Relaxed structures from a DFT study of the aqueous equilibrium [Ni(H2O)6]²⁺ + CO3²⁻ ⇌ [Ni(CO3)(H2O)4] + 2 H2O; ligand, in any protonation state: carbonate

They can include metastable forms and fragments. Learned potentials proposed many of the starting structures.

A dissolved species (1 C, 8 H, 1 Ni and 7 O atoms, triplet), relaxed in B3LYP-D4 in a continuum of water:
17
pbc="F F F"
Ni 0.015 -0.017 0.022
O 0.084 1.858 0.863
C 0.738 2.321 -0.174
O 0.963 1.423 -1.101
O 1.115 3.516 -0.27
O 0.277 -1.71 -1.206
O -1.033 -1.158 1.45
O 1.791 -0.62 1.011
O -1.87 0.374 -0.861
H -0.557 -1.259 2.29
H -2.155 -0.31 -1.489
H 2.531 -0.729 0.392
H -0.168 -1.651 -2.067
H -0.056 -2.53 -0.806
H 2.086 0.066 1.632
H -1.893 -0.776 1.687
H -1.868 1.2 -1.372

A dissolved species (1 C, 10 H, 1 Ni and 8 O atoms, triplet), relaxed in B3LYP-D4 in a continuum of water:
20
pbc="F F F"
Ni 0.308 0.15 0.006
O -1.383 0.012 1.092
C -2.454 -0.607 0.662
O -3.484 -0.669 1.392
O -2.421 -1.145 -0.527
O 1.429 -0.466 1.681
O 0.498 2.19 0.512
O 2.127 0.348 -1.035
O 0.118 -1.849 -0.649
O -0.86 0.671 -1.676
H 2.271 0.002 1.798
H 0.941 -0.327 2.509
H 1.276 2.389 1.058
H -0.262 2.478 1.044
H 2.306 -0.404 -1.623
H 2.166 1.132 -1.608
H 0.366 -2.484 0.041
H -0.884 -1.838 -0.667
H -0.463 0.397 -2.518
H -1.593 0.019 -1.493

A dissolved species (1 C, 8 H, 1 Ni and 7 O atoms, triplet), relaxed in B3LYP-D4 in a continuum of water:
17
pbc="F F F"
Ni 0.068 -0.027 -0.043
O 0.129 1.826 0.845
C 0.796 2.314 -0.171
O 1.042 1.436 -1.113
O 1.165 3.513 -0.238
O 0.258 -1.687 -1.321
O -0.963 -1.144 1.412
O 1.872 -0.671 0.863
O -1.771 0.363 -1.026
H -1.567 -0.61 1.954
H -1.659 1.05 -1.704
H 2.609 -0.08 0.636
H -0.589 -2.06 -1.616
H 0.745 -2.431 -0.932
H 1.826 -0.654 1.833
H -1.516 -1.853 1.043
H -2.444 0.717 -0.422

A dissolved species (1 C, 10 H, 1 Ni and 8 O atoms, triplet), relaxed in B3LYP-D4 in a continuum of water:
20
pbc="F F F"
Ni -0.204 -0.06 -0.314
O 1.693 -0.391 0.282
C 2.038 -0.442 1.544
O 1.108 -0.282 2.446
O 3.246 -0.641 1.862
O -0.463 1.416 1.174
O 0.495 1.301 -1.759
O -0.869 -1.454 1.122
O -0.101 -1.582 -1.773
O -2.183 0.281 -0.962
H -0.056 2.095 -1.855
H -2.511 1.17 -0.748
H -0.017 2.248 0.951
H 0.727 -1.546 -2.279
H -1.759 -1.262 1.457
H -2.306 0.187 -1.921
H -0.235 -1.166 1.838
H 1.383 1.631 -1.544
H -0.109 -2.466 -1.371
H 0.122 0.961 1.848

A dissolved species with 12 outer waters (1 C, 32 H, 1 Ni and 19 O atoms, triplet), relaxed in B3LYP-D4 in a continuum of water:
53
pbc="F F F"
Ni -0.137 -0.7 0.118
O 0.049 1.123 1.167
C 0.697 1.651 0.178
O 0.866 0.857 -0.852
O 1.146 2.833 0.194
O 0.042 -2.164 -1.355
O -1.145 -1.928 1.5
O 1.687 -1.438 0.909
O -2.035 -0.051 -0.529
H -0.625 -2.088 2.333
H -2.48 -0.677 -1.16
H 2.416 -1.128 0.328
H -0.239 -1.83 -2.244
H -0.585 -2.893 -1.15
H 1.827 -0.972 1.766
H -1.972 -1.467 1.786
H -2.103 0.852 -0.93
O -3.144 -1.881 -2.193
H -2.445 -1.749 -2.87
H -2.845 -2.651 -1.667
O 3.917 1.611 3.209
H 3.967 1.878 2.254
H 4.723 1.097 3.37
O -0.281 1.407 -3.257
H -1.096 1.822 -2.901
H 0.246 1.254 -2.434
O 0.233 -2.171 3.813
H 0.837 -2.928 3.84
H 0.816 -1.381 3.724
O 3.901 2.343 0.57
H 2.981 2.66 0.435
H 3.92 1.503 0.063
O 3.4 -0.071 -0.827
H 3.782 -0.392 -1.657
H 2.519 0.314 -1.057
O -2.319 2.421 -1.648
H -3.236 2.679 -1.823
H -1.901 3.189 -1.176
O -0.903 -1.173 -3.708
H -0.69 -0.201 -3.632
H -0.551 -1.465 -4.562
O -1.989 -3.754 -0.386
H -1.767 -3.284 0.45
H -1.995 -4.7 -0.18
O 1.61 0.127 3.189
H 1.034 0.65 2.586
H 2.455 0.636 3.264
O -3.354 -0.363 1.853
H -3.058 -0.115 0.945
H -4.207 -0.806 1.731
O -1.023 4.425 -0.333
H -0.185 3.95 -0.113
H -0.759 5.137 -0.936

A dissolved species with 12 outer waters (1 C, 34 H, 1 Ni and 20 O atoms, triplet), relaxed in B3LYP-D4 in a continuum of water:
56
pbc="F F F"
Ni 0.333 0.143 -0.908
O -1.318 0.119 0.364
C -2.395 -0.603 0.132
O -3.4 -0.472 0.908
O -2.413 -1.402 -0.868
O 1.719 -0.086 0.669
O 0.53 2.254 -0.736
O 1.936 0.084 -2.273
O 0.132 -1.926 -1.206
O -1.019 0.443 -2.486
H 1.984 0.79 1.043
H 1.454 -0.649 1.438
H 1.169 2.467 -0.012
H -0.331 2.622 -0.414
H 2.708 -0.39 -1.904
H 2.229 0.983 -2.551
H 0.561 -2.493 -0.513
H -0.86 -1.967 -1.083
H -0.684 0.149 -3.375
H -1.731 -0.187 -2.25
O 2.098 2.725 -2.96
H 1.474 2.79 -2.202
H 2.855 3.276 -2.712
O -3.473 0.229 3.49
H -3.473 -0.021 2.525
H -3.822 -0.548 3.953
O 0.259 2.854 3.29
H 0.535 2.977 4.21
H -0.145 1.947 3.253
O 0.971 -1.671 2.787
H 1.617 -1.651 3.51
H 0.273 -1.006 3.029
O -5.616 -1.908 0.36
H -4.793 -1.381 0.551
H -6.278 -1.562 0.977
O 3.547 -1.603 -0.635
H 4.482 -1.5 -0.404
H 3.052 -0.996 -0.034
O -0.775 0.365 2.995
H -0.954 0.314 2.017
H -1.677 0.294 3.387
O -0.132 -0.456 -4.883
H 0.614 0.074 -5.204
H 0.271 -1.301 -4.56
O 1.553 -3.371 0.585
H 1.357 -2.878 1.409
H 2.388 -2.982 0.257
O 2.148 2.469 1.429
H 1.541 2.693 2.187
H 2.983 2.937 1.578
O 0.87 -2.714 -3.724
H 0.386 -3.524 -3.942
H 0.599 -2.489 -2.799
O -1.866 2.789 0.44
H -1.678 3.147 1.322
H -1.797 1.809 0.545
